Relaxed structures: I4/mmm In(101) on Fd-3m LiZn(111)

7 cells of In(101) on 4 of LiZn(111), with [3-1-3] along [10-1]; the film is strained by −1.8% and −2.4% in the plane and +3.5% along its normal. The learned potential PET-MAD placed the film on the substrate, for up to three pairs of terminations. DFT then relaxed up to 6 Å on each side of the interface, with the rest of the substrate held and the rest of the film rigid, and the same atoms of each slab alone.

The interface (In35Li32Zn32), relaxed in r2SCAN+rVV10:
99
Lattice="8.5933 0 0 -4.2967 7.442 0 0 0 40.32" pbc="T T F"
Li 0 0.005 7.168
Li 4.297 0.005 7.168
Li -2.148 3.726 7.168
Li 2.148 3.726 7.168
Zn 2.147 1.242 8.364
Zn 6.443 1.242 8.364
Zn -0.002 4.963 8.364
Zn 4.295 4.963 8.364
Zn -0.001 2.482 8.833
Zn 4.296 2.482 8.833
Zn -2.149 6.203 8.833
Zn 2.148 6.203 8.833
Li 0.002 0.002 9.838
Li 4.298 0.002 9.838
Li -2.147 3.722 9.838
Li 2.15 3.722 9.838
Li 2.15 1.242 10.848
Li 6.447 1.242 10.848
Li 0.002 4.963 10.848
Li 4.298 4.963 10.848
Zn 0 2.482 11.556
Zn 4.297 2.482 11.556
Zn -2.148 6.203 11.556
Zn 2.148 6.203 11.556
Zn 0 0 12.461
Zn 4.297 0 12.461
Zn -2.148 3.721 12.461
Zn 2.148 3.721 12.461
Li 2.148 1.24 13.338
Li 6.445 1.24 13.338
Li 0 4.961 13.338
Li 4.297 4.961 13.338
Li 0 2.481 14.215
Li 4.297 2.481 14.215
Li -2.148 6.202 14.215
Li 2.148 6.202 14.215
Zn 0 0 15.092
Zn 4.297 0 15.092
Zn -2.148 3.721 15.092
Zn 2.148 3.721 15.092
Zn 6.416 1.247 15.979
Zn 2.112 1.261 15.957
Zn -0.023 4.99 15.983
Zn 4.256 4.989 15.965
Li -0.028 2.495 16.834
Li 4.275 2.501 16.834
Li -2.176 6.215 16.834
Li 2.124 6.22 16.903
Li -0.002 0.018 17.69
Li 4.26 0.021 17.707
Li -2.155 3.737 17.692
Li 2.126 3.72 17.689
Zn 6.429 1.264 18.596
Zn -0.01 4.976 18.593
Zn 4.293 4.969 18.58
Zn 2.13 1.257 18.713
Zn -0.027 2.521 19.369
Zn 4.294 2.49 19.365
Zn -2.166 6.205 19.371
Zn 2.135 6.217 19.519
Li 0.089 0.093 20.262
Li 4.177 0.076 20.307
Li 2.13 3.618 20.262
Li 6.418 3.732 20.267
In 6.421 1.226 21.394
In -0.004 4.99 21.375
In 4.231 5.027 21.367
In 0.621 2.147 22.175
In 3.698 2.207 22.195
In -2.19 6.891 22.206
In 2.123 6.193 22.986
In 6.447 3.712 23.381
In 4.574 5.636 24.716
In 5.826 1.142 24.803
In 0.363 4.456 24.83
In 0.273 1.254 24.989
In 3.068 2.953 25.03
In -1.122 7.145 25.022
In 5.389 0.193 27.648
In 2.32 1.256 27.648
In -0.749 2.319 27.648
In 4.776 3.382 27.648
In 1.706 4.445 27.648
In -1.363 5.508 27.648
In 4.162 6.571 27.648
In 7.216 0.54 30.395
In 4.147 1.604 30.395
In 1.078 2.667 30.395
In -1.991 3.73 30.395
In 3.533 4.793 30.395
In 0.464 5.856 30.395
In -2.605 6.919 30.395
In 0.445 0.896 33.16
In 5.969 1.959 33.16
In 2.9 3.022 33.16
In -0.169 4.085 33.16
In 5.355 5.148 33.16
In 2.286 6.212 33.16
In -0.783 7.275 33.16

The strained slab of I4/mmm In(101) alone (In35), relaxed in r2SCAN+rVV10:
35
Lattice="8.5933 0 0 -4.2967 7.442 0 0 0 25.6" pbc="T T F"
In 6.973 0.722 7.46
In 3.904 1.785 7.462
In 0.836 2.848 7.46
In -2.232 3.911 7.459
In 3.291 4.975 7.459
In 0.222 6.038 7.465
In -2.847 7.1 7.461
In 0.298 0.992 10.145
In 5.822 2.056 10.144
In 2.752 3.122 10.144
In -0.316 4.182 10.145
In 5.209 5.244 10.144
In 2.14 6.31 10.145
In -0.931 7.373 10.146
In 5.272 0.268 12.788
In 2.203 1.331 12.788
In -0.866 2.394 12.788
In 4.658 3.457 12.788
In 1.589 4.52 12.788
In -1.48 5.583 12.788
In 4.044 6.646 12.788
In 7.098 0.616 15.536
In 4.029 1.679 15.536
In 0.96 2.742 15.536
In -2.109 3.805 15.536
In 3.416 4.868 15.536
In 0.347 5.931 15.536
In -2.722 6.994 15.536
In 0.327 0.971 18.301
In 5.851 2.034 18.301
In 2.783 3.097 18.301
In -0.287 4.16 18.301
In 5.238 5.223 18.301
In 2.169 6.287 18.301
In -0.9 7.35 18.301
